Relaxed point defects in Ba2ZnCu2Te2O2 (Cmce)

Each is one defect in a periodic cell, named by the atoms that it adds and removes. Nearby atoms may have rearranged, and its site needn't be the most stable one. Unless it was free, the lattice is the bulk crystal's, which may come from another functional.

Cu in place of one Te atom (Ba16Cu17O16Te15Zn8, charge +1), loosely relaxed in r2SCAN:
72
Lattice="10.1285 -3.0601 -6.1205 10.1285 3.0601 6.1205 0 -12.2406 0" pbc="T T T"
O 10.208 -14.017 -4.808
O 10.137 -7.857 -4.816
O 10.118 -10.929 -4.355
O 10.139 -4.814 -4.377
Te 13.685 -12.325 -3.104
Ba 11.903 -9.185 -3.093
Zn 10.126 -6.2 -3.142
Te 6.639 -6.12 -3.119
Te 13.658 -6.051 -3.125
Te 6.461 -12.238 -3.031
Zn 10.148 -12.159 -2.961
Ba 8.353 -9.194 -3.043
Ba 11.855 -3.064 -3.018
Ba 8.39 -3.04 -3.023
O 10.122 -7.454 -1.767
Cu 5.04 -7.537 -1.662
Cu 5.04 -4.69 -1.664
O 10.113 -1.298 -1.72
Cu 15.211 -10.813 -1.564
Cu 15.213 -7.515 -1.591
Cu 15.168 -4.664 -1.453
Cu 4.939 -10.869 -1.362
O 10.124 -10.525 -1.351
Cu 15.19 -1.475 -1.428
O 10.108 -4.343 -1.264
Cu 4.978 -1.347 -1.35
Zn 10.136 -9.187 -0.062
Te 13.706 -9.17 -0.08
Ba 18.531 -3.047 -0.063
Ba 11.895 -12.24 -0.003
Ba 1.766 -9.199 0.03
Te 6.445 -9.18 -0.004
Te 3.539 -6.12 -0.002
Ba 8.374 -6.123 -0.003
Ba 11.857 -6.121 -0.003
Te 16.781 -6.117 -0.003
Te 6.442 -3.057 0.003
Ba 1.768 -3.045 -0.028
Zn 0.049 0 -0.002
Cu 3.523 -0.002 -0.001
Ba 8.336 -0.002 -0.004
Te 16.797 0.001 -0.001
Ba 18.535 -9.2 0.061
Zn 10.136 -3.053 0.058
Te 13.708 -3.074 0.08
Cu 4.982 -10.899 1.343
O 10.107 -7.899 1.261
O 10.125 -1.717 1.348
Cu 15.19 -10.769 1.427
Cu 4.939 -1.373 1.36
Cu 15.17 -7.575 1.452
Cu 15.212 -4.727 1.588
Cu 15.212 -1.428 1.563
O 10.11 -10.943 1.718
Cu 5.039 -7.548 1.66
Cu 5.041 -4.706 1.662
O 10.12 -4.789 1.764
Ba 8.385 -9.197 3.022
Ba 11.855 -9.177 3.015
Ba 8.356 -3.044 3.044
Zn 10.147 -0.082 2.961
Te 6.461 -0.007 3.031
Te 13.657 -6.188 3.122
Te 6.641 -6.125 3.116
Zn 10.125 -6.043 3.14
Ba 11.898 -3.059 3.095
Te 13.683 0.087 3.099
O 10.14 -7.429 4.374
O 10.118 -1.311 4.355
O 10.137 -4.388 4.815
O 10.207 1.773 4.806
Zn 10.128 -3.061 6.119

Cu in place of one Te atom (Ba16Cu17O16Te15Zn8, charge -1), loosely relaxed in r2SCAN:
72
Lattice="10.1285 -3.0601 -6.1205 10.1285 3.0601 6.1205 0 -12.2406 0" pbc="T T T"
O 10.144 -7.878 -4.795
O 10.045 -13.94 -4.721
O 10.133 -10.94 -4.357
O 10.126 -4.844 -4.364
Zn 10.141 -12.466 -3.242
Te 13.68 -12.365 -3.156
Te 6.525 -12.246 -3.052
Te 6.621 -6.166 -3.101
Zn 10.124 -6.173 -3.08
Te 13.715 -6.051 -3.114
Ba 8.362 -3.093 -3.117
Ba 11.902 -3.118 -3.063
Ba 8.401 -9.242 -2.999
Ba 11.86 -9.238 -3.048
Cu 15.172 -10.799 -1.657
O 10.14 -7.445 -1.739
Cu 5.042 -4.685 -1.666
O 10.139 -1.356 -1.725
Cu 5.058 -7.564 -1.571
Cu 15.232 -7.509 -1.543
Cu 15.175 -1.532 -1.499
Cu 15.22 -4.629 -1.433
Cu 4.929 -10.942 -1.28
O 10.131 -10.48 -1.254
O 10.125 -4.4 -1.333
Cu 5.016 -1.156 -1.172
Te 13.706 -9.169 -0.074
Zn 10.13 -3.014 -0.104
Zn 0.65 -12.225 -0.016
Cu 3.137 -12.237 -0.006
Ba 18.532 -9.25 0.012
Ba 1.776 -9.174 -0.03
Te 6.514 -9.169 0.038
Te 3.534 -6.111 0.002
Ba 8.385 -6.12 -0.004
Ba 11.87 -6.118 -0.004
Te 16.844 -6.122 -0.002
Ba 1.774 -3.052 0.037
Te 6.503 -3.082 -0.045
Ba 18.532 -2.993 -0.009
Ba 8.383 -0.004 -0.001
Ba 11.874 0.001 0.003
Te 16.67 -0.002 -0.001
Zn 10.13 -9.223 0.095
Te 13.705 -3.072 0.074
Cu 5.013 -11.085 1.171
O 10.128 -7.844 1.331
O 10.132 -1.763 1.251
Cu 4.926 -1.299 1.275
Cu 15.218 -7.598 1.436
Cu 15.171 -10.717 1.492
Cu 15.234 -4.737 1.525
Cu 5.046 -7.558 1.65
Cu 5.057 -4.672 1.599
O 10.14 -10.89 1.722
O 10.142 -4.804 1.742
Cu 15.17 -1.441 1.658
Ba 11.908 -9.131 3.047
Ba 8.404 -2.997 2.989
Ba 11.863 -3.002 3.04
Te 6.528 -0.001 3.044
Ba 8.37 -9.158 3.114
Te 13.721 -6.174 3.115
Te 6.626 -6.085 3.097
Zn 10.127 -6.073 3.088
Te 13.673 0.132 3.154
Zn 10.147 0.222 3.24
O 10.132 -7.407 4.372
O 10.137 -1.304 4.358
O 10.049 1.696 4.72
O 10.146 -4.366 4.79
Zn 10.118 -3.055 6.112

Cu in place of one Te atom (Ba16Cu17O16Te15Zn8, charge -3), relaxed in r2SCAN:
72
Lattice="10.1285 -3.0601 -6.1205 10.1285 3.0601 6.1205 0 -12.2406 0" pbc="T T T"
O 10.117 -7.894 -4.805
O 10.042 -13.901 -4.711
O 10.134 -4.814 -4.401
O 10.113 -10.923 -4.32
Zn 10.131 -12.457 -3.23
Ba 8.391 -3.085 -3.162
Ba 12.042 -3.072 -3.213
Te 13.685 -12.195 -3.068
Te 6.589 -6.158 -3.091
Te 13.753 -6.146 -3.104
Te 6.462 -12.232 -3
Ba 8.404 -9.208 -2.99
Ba 11.837 -9.18 -3.012
Zn 10.177 -6.008 -2.984
O 10.154 -7.386 -1.747
O 10.125 -1.361 -1.721
Cu 15.144 -10.648 -1.472
Cu 5.097 -4.65 -1.512
Cu 15.227 -4.67 -1.464
Cu 15.166 -1.517 -1.531
Cu 5.12 -7.613 -1.407
Cu 15.205 -7.593 -1.422
O 10.188 -4.418 -1.413
O 10.131 -10.448 -1.213
Cu 4.772 -1.323 -1.234
Cu 4.833 -10.914 -1.141
Zn 10.129 -2.958 -0.242
Te 6.659 -3.089 -0.069
Te 13.632 -3.094 -0.059
Zn 0.655 -12.231 -0.01
Cu 3.115 -12.239 -0.003
Ba 1.819 -9.161 -0.015
Ba 18.56 -9.216 -0.011
Te 3.484 -6.115 -0.004
Ba 8.418 -6.119 0
Ba 11.906 -6.117 0
Te 16.853 -6.122 -0.001
Ba 1.818 -3.069 0.013
Ba 18.56 -3.026 0.012
Ba 8.351 -0.004 0
Ba 11.868 0 -0.001
Te 16.678 -0.004 -0.001
Te 6.661 -9.157 0.067
Te 13.632 -9.142 0.053
Zn 10.128 -9.282 0.238
Cu 4.83 -1.326 1.139
Cu 4.772 -10.918 1.234
O 10.131 -1.796 1.211
O 10.189 -7.825 1.412
Cu 5.118 -4.629 1.418
Cu 15.207 -4.641 1.414
Cu 15.171 -10.719 1.517
Cu 5.092 -7.587 1.496
Cu 15.228 -7.573 1.466
Cu 15.147 -1.6 1.481
O 10.125 -10.884 1.719
O 10.154 -4.859 1.747
Zn 10.177 -6.235 2.987
Ba 11.839 -3.06 3.002
Ba 8.402 -3.038 2.982
Te 6.461 -0.013 2.999
Te 6.584 -6.092 3.094
Te 13.756 -6.09 3.104
Te 13.688 -0.039 3.061
Ba 8.392 -9.16 3.161
Ba 12.044 -9.17 3.204
Zn 10.13 0.213 3.23
O 10.112 -1.323 4.319
O 10.135 -7.432 4.403
O 10.043 1.658 4.71
O 10.117 -4.351 4.796
Zn 10.123 -3.057 6.11

Cu in place of one Te atom (Ba16Cu17O16Te15Zn8, charge -2, atomic moments summing to 0.5 μB), loosely relaxed in r2SCAN:
72
Lattice="10.1285 -3.0601 -6.1205 10.1285 3.0601 6.1205 0 -12.2406 0" pbc="T T T"
O 10.131 -7.881 -4.813
O 10.041 -13.911 -4.714
O 10.131 -4.808 -4.387
O 10.129 -10.923 -4.329
Zn 10.129 -12.455 -3.232
Ba 8.364 -3.073 -3.162
Ba 11.986 -3.061 -3.157
Te 13.684 -12.236 -3.077
Te 6.587 -6.159 -3.086
Te 13.744 -6.081 -3.143
Te 6.519 -12.242 -3.042
Ba 8.427 -9.215 -2.985
Ba 11.832 -9.187 -3.019
Zn 10.152 -6.021 -2.985
O 10.145 -7.39 -1.739
O 10.138 -1.366 -1.722
Cu 15.151 -10.695 -1.527
Cu 15.216 -7.539 -1.484
Cu 5.066 -4.675 -1.548
Cu 15.226 -4.673 -1.456
Cu 15.171 -1.535 -1.516
Cu 5.092 -7.575 -1.443
O 10.145 -4.415 -1.396
Cu 4.856 -1.26 -1.27
Cu 4.941 -10.999 -1.175
O 10.128 -10.457 -1.214
Zn 10.131 -2.956 -0.227
Te 6.574 -3.071 -0.072
Zn 0.645 -12.23 -0.01
Cu 3.124 -12.237 -0.004
Ba 11.881 -12.24 -0.004
Ba 1.796 -9.189 -0.002
Ba 18.562 -9.226 -0.01
Te 13.667 -9.13 -0.001
Te 3.473 -6.112 -0.005
Ba 8.39 -6.123 0.003
Ba 11.883 -6.119 0.002
Te 16.848 -6.12 -0.004
Te 13.667 -3.107 -0.006
Ba 1.793 -3.041 0
Ba 18.563 -3.016 0.011
Ba 8.366 -0.002 -0.002
Te 16.663 -0.004 0.002
Te 6.577 -9.172 0.071
Zn 10.129 -9.284 0.224
O 10.128 -1.788 1.215
Cu 4.935 -1.241 1.172
Cu 4.858 -10.981 1.269
O 10.146 -7.828 1.397
Cu 15.172 -10.7 1.503
Cu 5.066 -7.559 1.523
Cu 15.227 -7.57 1.457
Cu 5.095 -4.666 1.453
Cu 15.218 -4.697 1.473
Cu 15.153 -1.556 1.536
O 10.138 -10.88 1.721
O 10.145 -4.855 1.743
Zn 10.154 -6.224 2.99
Ba 11.843 -3.058 3.013
Ba 8.416 -3.033 2.981
Te 6.518 -0.008 3.04
Ba 11.986 -9.177 3.149
Te 13.747 -6.153 3.141
Te 6.584 -6.09 3.087
Te 13.682 0 3.067
Ba 8.367 -9.169 3.162
Zn 10.129 0.211 3.233
O 10.128 -1.325 4.326
O 10.133 -7.437 4.393
O 10.042 1.669 4.713
O 10.131 -4.362 4.805
Zn 10.13 -3.055 6.11

Cu in place of one Te atom (Ba16Cu17O16Te15Zn8, charge -4, atomic moments summing to 0.5 μB), relaxed in r2SCAN:
72
Lattice="10.1285 -3.0601 -6.1205 10.1285 3.0601 6.1205 0 -12.2406 0" pbc="T T T"
O 10.135 -7.896 -4.795
O 10.035 -13.894 -4.713
O 10.133 -4.816 -4.391
O 10.145 -10.911 -4.327
Zn 10.121 -12.453 -3.236
Ba 8.393 -3.079 -3.163
Ba 12.042 -3.075 -3.199
Te 13.694 -12.19 -3.053
Te 6.586 -6.155 -3.09
Te 13.765 -6.178 -3.065
Te 6.555 -12.222 -3.038
Ba 8.404 -9.209 -2.994
Ba 11.852 -9.19 -3
Zn 10.177 -6.014 -2.978
O 10.151 -7.397 -1.744
O 10.114 -1.354 -1.714
Cu 15.2 -1.529 -1.571
Cu 15.135 -10.64 -1.465
Cu 5.092 -4.646 -1.499
Cu 15.237 -4.648 -1.483
Cu 5.115 -7.613 -1.408
Cu 15.206 -7.637 -1.385
O 10.158 -4.435 -1.4
Cu 4.708 -1.269 -1.267
Cu 4.772 -10.967 -1.166
O 10.129 -10.445 -1.216
Zn 10.104 -2.959 -0.243
Te 6.643 -3.074 -0.059
Te 13.627 -3.079 -0.09
Zn 0.658 -12.232 -0.009
Cu 3.08 -12.237 -0.003
Ba 8.328 -12.24 -0.004
Ba 11.857 -12.238 -0.005
Ba 1.855 -9.195 -0.019
Ba 18.584 -9.206 -0.014
Zn 0.038 -6.116 -0.007
Te 3.479 -6.115 -0.003
Ba 8.402 -6.122 0.001
Ba 11.897 -6.122 0.001
Te 16.844 -6.12 0.001
Ba 1.851 -3.037 0.017
Ba 18.587 -3.035 0.015
Te 16.676 -0.003 0
Te 6.648 -9.17 0.056
Te 13.626 -9.156 0.08
Zn 10.102 -9.281 0.239
O 10.13 -1.796 1.212
Cu 4.769 -1.27 1.164
Cu 4.708 -10.969 1.267
O 10.159 -7.81 1.401
Cu 5.114 -4.63 1.415
Cu 15.201 -4.595 1.374
Cu 5.093 -7.59 1.483
Cu 15.238 -7.597 1.482
Cu 15.138 -1.61 1.47
Cu 15.198 -10.705 1.558
O 10.113 -10.892 1.713
O 10.152 -4.849 1.744
Zn 10.178 -6.23 2.98
Ba 11.849 -3.053 2.996
Ba 8.408 -3.041 2.992
Te 6.556 -0.022 3.038
Te 13.696 -0.048 3.046
Te 6.583 -6.091 3.092
Te 13.769 -6.06 3.062
Ba 8.392 -9.164 3.16
Ba 12.048 -9.164 3.188
Zn 10.121 0.207 3.236
O 10.146 -1.336 4.329
O 10.134 -7.43 4.393
O 10.037 1.651 4.709
O 10.136 -4.35 4.793

Cu in place of one Ba atom (Ba15Cu17O16Te16Zn8, charge -1), relaxed in r2SCAN:
72
Lattice="10.1285 -3.0601 -6.1205 10.1285 3.0601 6.1205 0 -12.2406 0" pbc="T T T"
O 10.115 -14.055 -4.902
O 10.136 -7.902 -4.882
O 10.123 -4.797 -4.443
O 10.048 -10.996 -4.308
Ba 8.323 -3.042 -3.168
Ba 11.884 -2.972 -3.178
Te 13.677 -12.119 -3.147
Ba 8.382 -9.166 -3.072
Ba 11.845 -9.095 -3.121
Te 13.711 -6.021 -3.122
Te 6.569 -6.179 -3.019
Zn 10.067 -5.918 -2.958
Te 6.61 -12.317 -2.912
Zn 9.942 -12.071 -2.769
O 10.103 -7.363 -1.804
O 10.188 -1.433 -1.815
Cu 15.255 -1.405 -1.78
Cu 5.077 -10.55 -1.692
Cu 15.224 -7.556 -1.664
Cu 5.046 -4.419 -1.703
Cu 15.159 -10.794 -1.394
O 10.222 -10.487 -1.429
Cu 5.105 -7.831 -1.363
Cu 15.197 -4.73 -1.374
O 10.031 -4.367 -1.392
Cu 5.016 -1.651 -1.405
Zn 9.839 -2.794 -0.317
Te 13.699 -2.953 -0.156
Te 3.511 -12.141 -0.1
Te 13.653 -9.087 -0.087
Te 3.56 -6.063 -0.109
Ba 11.706 -12.243 -0.038
Te 6.67 -9.372 0.036
Ba 1.71 -9.126 0.048
Ba 8.349 -6.202 0.034
Te 16.757 -6.21 0.045
Ba 11.786 -6.07 -0.03
Te 6.621 -3.127 -0.002
Ba 18.51 -3.119 0.033
Te 16.684 -0.099 0.034
Zn 9.97 -9.423 0.083
Ba 18.502 -9.231 0.107
Ba 1.827 -3.057 0.1
O 10.059 -7.979 1.262
Cu 5.154 -7.603 1.301
Cu 15.226 -4.457 1.329
O 10.025 -1.783 1.261
Cu 5.074 -1.449 1.296
Cu 15.282 -10.501 1.374
Cu 5.03 -10.794 1.646
Cu 5.086 -4.711 1.61
Cu 8.778 -0.257 1.599
Cu 15.218 -7.818 1.661
Cu 15.121 -1.649 1.662
O 10.18 -10.927 1.758
O 10.097 -4.902 1.778
Ba 11.844 -3.039 2.907
Ba 8.349 -9.236 3.043
Ba 11.931 -9.038 2.95
Te 13.691 -6.004 2.954
Ba 8.352 -3.14 2.993
Te 6.645 -0.109 2.972
Te 13.582 0.117 2.968
Te 6.596 -6.221 3.115
Zn 10.082 -6.092 3.184
Zn 10.429 0.203 3.353
O 10.141 -7.507 4.384
O 10.242 -1.378 4.415
O 10.179 1.662 4.739
O 10.13 -4.427 4.764
Zn 10.171 -2.952 5.917
Zn 10.185 -9.201 6.007

Cu in place of one Zn atom (Ba16Cu17O16Te16Zn7, charge -1), loosely relaxed in r2SCAN:
72
Lattice="10.1285 -3.0601 -6.1205 10.1285 3.0601 6.1205 0 -12.2406 0" pbc="T T T"
Cu 10.129 -3.066 -6.118
O 10.129 -13.954 -4.778
O 10.129 -7.901 -4.779
O 10.129 -10.946 -4.391
O 10.129 -4.902 -4.302
Zn 10.129 -12.429 -3.242
Te 6.636 -12.248 -3.091
Te 13.621 -12.248 -3.093
Ba 8.387 -3.112 -3.133
Ba 11.87 -3.113 -3.133
Ba 8.396 -9.228 -3.037
Ba 11.862 -9.228 -3.038
Te 6.55 -6.157 -3.032
Zn 10.129 -6.184 -2.992
Te 13.708 -6.156 -3.032
O 10.129 -1.352 -1.772
O 10.129 -7.491 -1.689
Cu 5.116 -10.661 -1.577
Cu 15.141 -10.662 -1.579
Cu 5.099 -1.538 -1.605
Cu 15.158 -1.538 -1.606
Cu 5.041 -4.576 -1.504
Cu 15.216 -4.576 -1.503
Cu 5.05 -7.692 -1.432
Cu 15.207 -7.691 -1.433
O 10.129 -10.478 -1.254
O 10.128 -4.423 -1.341
Ba 1.736 -9.229 -0.059
Ba 18.522 -9.23 -0.058
Zn 10.129 -3.085 -0.051
Te 6.623 -9.192 0.038
Zn 10.129 -9.164 0.049
Te 13.636 -9.191 0.036
Te 3.492 -6.121 0
Ba 8.368 -6.123 -0.001
Ba 11.889 -6.123 0
Te 16.764 -6.123 0
Te 6.623 -3.055 -0.038
Te 13.634 -3.055 -0.038
Te 3.659 0 0
Ba 8.405 0 0.002
Ba 11.853 0.001 0.002
Te 16.598 0 0.001
Ba 1.736 -3.016 0.06
Ba 18.522 -3.015 0.059
O 10.129 -1.768 1.248
O 10.129 -7.822 1.334
Cu 15.209 -4.55 1.43
Cu 5.049 -4.55 1.431
Cu 5.042 -7.667 1.504
Cu 15.215 -7.667 1.504
Cu 5.098 -10.705 1.607
Cu 15.16 -10.705 1.607
Cu 5.118 -1.579 1.571
Cu 15.139 -1.58 1.573
O 10.129 -4.752 1.685
O 10.129 -10.892 1.771
Te 6.552 -6.082 3.028
Zn 10.129 -6.052 2.994
Te 13.706 -6.082 3.029
Ba 8.398 -3.012 3.036
Ba 11.861 -3.012 3.037
Ba 8.394 -9.128 3.132
Ba 11.864 -9.127 3.131
Te 6.633 0.005 3.09
Te 13.623 0.005 3.091
Zn 10.129 0.194 3.25
O 10.128 -7.337 4.299
O 10.129 -1.297 4.391
O 10.129 -4.345 4.774
O 10.13 1.708 4.777
Zn 10.129 -3.062 6.117

Zn in place of one O atom (Ba16Cu16O15Te16Zn9, charge +2), loosely relaxed in r2SCAN:
72
Lattice="10.1285 -3.0601 -6.1205 10.1285 3.0601 6.1205 0 -12.2406 0" pbc="T T T"
O 10.159 -7.976 -4.755
O 10.056 -11.47 -4.418
Zn 9.859 -13.467 -4.333
O 10.097 -4.898 -4.23
Te 6.671 -12.38 -3.123
Ba 8.449 -9.357 -3.147
Ba 12.081 -8.949 -3.136
Te 13.509 -12.151 -3.039
Te 6.585 -6.346 -3.028
Te 13.773 -6.008 -3.044
Zn 10.106 -6.138 -2.861
Ba 8.181 -3.355 -2.937
Ba 11.943 -3.199 -2.94
Zn 10.765 -11.852 -2.633
O 10.047 -1.409 -2.362
Cu 5.056 -10.841 -1.747
O 10.191 -7.587 -1.67
Cu 15.168 -1.433 -1.671
Cu 15.215 -7.659 -1.631
Cu 5.129 -4.675 -1.649
Cu 15.103 -10.789 -1.376
Cu 5.023 -7.705 -1.373
Cu 15.22 -4.479 -1.365
O 10.254 -10.568 -1.276
O 10.1 -4.541 -1.301
Cu 5.106 -1.314 -1.337
Ba 18.313 -9.014 -0.317
Ba 1.8 -8.968 -0.2
Te 6.565 -9.354 -0.057
Zn 10.299 -9.024 -0.142
Te 3.467 -12.066 0.045
Te 13.633 -9.115 0.002
Ba 8.288 -6.248 0.023
Ba 11.994 -6.084 0.006
Te 16.687 -6.149 -0.005
Te 3.518 -6.011 -0.047
Te 6.569 -3.114 0.013
Te 13.673 -2.93 0.02
Ba 8.446 -0.096 -0.005
Te 16.704 -0.057 0.001
Ba 18.479 -3.046 0.114
Ba 1.746 -2.915 0.12
Zn 10.075 -3.36 0.151
Ba 11.983 0.029 0.321
O 10.13 -1.823 1.177
Cu 4.976 -7.787 1.29
O 10.156 -7.832 1.34
Cu 15.179 -10.7 1.422
Cu 15.163 -4.555 1.377
Cu 5.096 -1.387 1.358
Cu 5.048 -4.567 1.576
Cu 5.039 -10.686 1.688
Cu 15.215 -7.759 1.66
O 10.098 -4.805 1.686
O 10.153 -10.961 1.828
Cu 15.212 -1.57 1.752
Zn 10.152 -6.262 2.863
Ba 8.332 -9.224 2.986
Te 6.439 -6.264 2.969
Te 13.692 -6.062 3.007
Ba 8.325 -3.056 3.037
Ba 11.871 -2.982 3.029
Ba 11.911 -9.16 3.079
Te 6.593 -0.014 3.081
Te 13.754 0.1 3.19
Zn 10.082 0.212 3.344
O 10.088 -7.411 4.352
O 10.103 -1.286 4.46
O 10.101 -4.281 4.748
O 10.087 1.787 4.847
Zn 10.146 -2.837 5.917
Zn 9.983 -8.903 5.997

Zn in place of one O atom (Ba16Cu16O15Te16Zn9, charge -2), loosely relaxed in r2SCAN:
72
Lattice="10.1285 -3.0601 -6.1205 10.1285 3.0601 6.1205 0 -12.2406 0" pbc="T T T"
Zn 10.136 -9.152 -6.103
O 10.178 -7.699 -4.779
O 10.051 -10.566 -4.707
Zn 9.76 -13.845 -4.631
O 10.09 -4.828 -4.219
Ba 11.877 -9.306 -3.152
Te 13.575 -6.174 -3.15
Te 13.884 -12.278 -3.13
Ba 8.367 -9.222 -3.126
Zn 10.187 -6.332 -3.135
Te 6.644 -12.229 -2.99
Ba 11.828 -3.157 -3.015
Zn 10.282 -12.316 -2.918
Te 6.508 -6.153 -2.92
Ba 8.218 -3.248 -2.733
O 10.152 -7.596 -1.739
Cu 15.15 -4.679 -1.722
Cu 5.129 -10.579 -1.595
Cu 15.185 -7.465 -1.578
Cu 5.092 -1.657 -1.594
Cu 5.027 -7.824 -1.459
Cu 15.266 -10.921 -1.396
O 10.116 -10.65 -1.448
Cu 5.032 -4.41 -1.432
O 10.061 -1.539 -1.387
Cu 15.289 -1.331 -1.284
O 10.125 -4.468 -1.174
Zn 10.077 -9.219 -0.186
Te 3.629 -12.249 -0.114
Te 13.702 -9.179 -0.124
Te 3.479 -6.104 -0.112
Te 13.644 -3.103 -0.1
Te 6.687 -9.177 0.014
Ba 1.757 -9.096 0.007
Ba 18.277 -8.899 -0.049
Ba 11.844 -6.153 0.001
Ba 1.772 -3.007 -0.047
Zn 10.136 -2.989 0.017
Ba 11.874 -0.038 -0.008
Ba 8.425 -6.126 0.082
Te 16.591 -5.981 0.071
Ba 18.555 -2.954 0.104
Ba 8.37 -0.052 0.078
Te 6.494 -3.028 0.212
Te 16.885 0.069 0.208
O 10.141 -7.978 1.209
Cu 5.086 -7.552 1.384
Cu 15.252 -1.666 1.387
Cu 5.154 -10.866 1.463
Cu 15.22 -10.561 1.526
Cu 4.985 -4.773 1.517
O 10.131 -1.76 1.475
Cu 15.151 -7.776 1.604
Cu 15.096 -4.432 1.62
O 10.139 -10.969 1.686
O 10.14 -4.827 1.744
Cu 5.001 -1.306 1.727
Ba 11.89 -9.184 2.882
Te 13.702 -0.027 2.943
Ba 8.388 -9.119 3.042
Te 13.606 -6.115 3.014
Ba 11.875 -3.018 3.008
Te 6.55 -6.111 3.096
Ba 8.388 -2.987 3.098
Zn 10.14 -5.932 3.229
Te 6.653 0.067 3.216
Zn 10.13 0.068 3.156
O 10.148 -7.436 4.317
O 10.155 -1.322 4.467
O 10.18 1.666 4.624
O 10.105 -4.357 4.665
Zn 10.395 -9.08 5.84

Zn in place of one O atom (Ba16Cu16O15Te16Zn9, charge +1, atomic moments summing to 0.5 μB), loosely relaxed in r2SCAN:
72
Lattice="10.1285 -3.0601 -6.1205 10.1285 3.0601 6.1205 0 -12.2406 0" pbc="T T T"
O 10.164 -7.959 -4.755
O 10.072 -11.415 -4.394
Zn 9.705 -13.45 -4.314
O 10.093 -4.909 -4.238
Te 6.646 -12.371 -3.153
Ba 8.465 -9.374 -3.165
Ba 12.067 -8.968 -3.109
Te 6.566 -6.371 -3.052
Te 13.546 -12.147 -3.024
Te 13.761 -5.981 -3.031
Ba 8.146 -3.34 -2.978
Ba 11.882 -3.15 -2.988
Zn 10.102 -6.143 -2.867
Zn 10.792 -11.884 -2.652
O 10.034 -1.392 -2.299
Cu 5.045 -10.849 -1.758
Cu 15.205 -7.669 -1.675
O 10.183 -7.587 -1.668
Cu 5.107 -4.71 -1.657
Cu 15.168 -1.514 -1.673
Cu 15.101 -10.745 -1.367
Cu 5.033 -7.699 -1.35
Cu 15.227 -4.423 -1.384
O 10.289 -10.568 -1.291
O 10.088 -4.545 -1.305
Cu 5.145 -1.299 -1.329
Ba 18.305 -9.061 -0.291
Te 6.59 -9.368 -0.067
Ba 1.753 -8.997 -0.145
Zn 10.294 -9.047 -0.129
Te 13.629 -9.081 0.015
Ba 8.3 -6.253 0.012
Ba 11.98 -6.096 0.009
Te 16.666 -6.144 -0.031
Te 3.523 -6.008 -0.018
Te 6.575 -3.148 0.007
Te 13.632 -2.938 0.023
Ba 8.463 -0.115 -0.04
Te 16.655 -0.09 -0.014
Te 3.5 -12.081 0.058
Zn 10.076 -3.355 0.137
Ba 18.49 -3.014 0.107
Ba 1.747 -2.912 0.116
Ba 11.982 0.036 0.31
O 10.137 -1.824 1.175
Cu 4.981 -7.827 1.286
O 10.163 -7.832 1.337
Cu 5.144 -1.41 1.344
Cu 15.17 -10.719 1.412
Cu 15.136 -4.585 1.355
Cu 5.043 -4.535 1.615
Cu 5.053 -10.685 1.687
Cu 15.189 -7.695 1.685
O 10.095 -4.8 1.684
Cu 15.2 -1.569 1.745
O 10.167 -10.95 1.819
Te 6.437 -6.285 2.946
Zn 10.167 -6.262 2.855
Ba 8.359 -9.208 3.022
Te 13.664 -6.028 3.034
Ba 8.333 -3.058 3.027
Ba 11.86 -2.977 3.041
Ba 11.923 -9.153 3.09
Te 6.633 -0.034 3.059
Te 13.755 0.105 3.209
Zn 10.087 0.228 3.348
O 10.108 -7.411 4.338
O 10.112 -1.284 4.46
O 10.097 -4.27 4.753
O 10.1 1.782 4.837
Zn 10.145 -2.831 5.922
Zn 10.156 -8.893 6.053

Zn in place of one O atom (Ba16Cu16O15Te16Zn9, charge -1, atomic moments summing to 0.4 μB), loosely relaxed in r2SCAN:
72
Lattice="10.1285 -3.0601 -6.1205 10.1285 3.0601 6.1205 0 -12.2406 0" pbc="T T T"
Zn 10.132 -9.181 -6.087
O 10.146 -7.716 -4.789
O 10.095 -10.601 -4.686
Zn 10.074 -13.764 -4.596
O 10.112 -4.827 -4.208
Ba 11.9 -9.275 -3.194
Zn 10.139 -6.357 -3.159
Te 13.711 -12.301 -3.123
Ba 8.339 -9.22 -3.13
Te 13.621 -6.196 -3.147
Te 6.576 -12.234 -2.95
Te 6.578 -6.124 -2.947
Ba 11.916 -3.239 -2.941
Zn 10.108 -12.282 -2.807
Ba 8.281 -3.213 -2.797
O 10.133 -7.614 -1.751
Cu 15.155 -4.697 -1.675
Cu 5.051 -7.794 -1.577
Cu 15.209 -7.504 -1.555
Cu 15.219 -10.907 -1.522
O 10.125 -10.669 -1.479
Cu 5.058 -10.605 -1.533
Cu 5.085 -4.408 -1.482
Cu 5.045 -1.634 -1.488
O 10.095 -1.489 -1.352
Cu 15.214 -1.327 -1.331
O 10.119 -4.44 -1.173
Zn 10.122 -9.183 -0.259
Te 13.675 -9.199 -0.154
Te 3.516 -12.238 -0.082
Ba 1.875 -9.044 -0.086
Te 3.572 -6.096 -0.106
Te 6.61 -9.17 0.017
Ba 18.35 -8.965 -0.001
Ba 11.839 -6.144 -0.008
Te 13.688 -3.103 -0.044
Ba 1.752 -3.001 -0.037
Zn 10.13 -2.984 0.034
Ba 11.892 -0.053 0.041
Te 16.825 -12.155 0.133
Ba 8.41 -6.117 0.078
Te 16.632 -6.013 0.066
Ba 18.543 -2.952 0.074
Ba 8.356 -0.038 0.129
Te 6.538 -3.032 0.186
O 10.133 -7.993 1.176
Cu 5.087 -10.837 1.45
Cu 15.258 -1.627 1.441
Cu 15.208 -10.548 1.503
Cu 15.162 -7.809 1.523
Cu 5.073 -7.568 1.525
O 10.125 -1.77 1.499
Cu 5.056 -4.763 1.556
O 10.134 -10.986 1.704
O 10.132 -4.831 1.747
Cu 15.147 -4.454 1.652
Cu 5.001 -1.332 1.656
Ba 11.888 -9.196 2.888
Ba 8.4 -9.153 2.985
Te 13.633 -6.149 2.975
Ba 11.884 -3.022 3.026
Te 13.716 0.002 2.972
Te 6.597 -6.124 3.135
Ba 8.38 -2.989 3.115
Zn 10.131 -5.938 3.228
Te 6.575 0.085 3.192
Zn 10.131 0.055 3.158
O 10.165 -7.467 4.282
O 10.137 -1.311 4.47
O 10.128 -4.367 4.678
O 10.156 1.691 4.651
Zn 10.208 -8.999 5.786
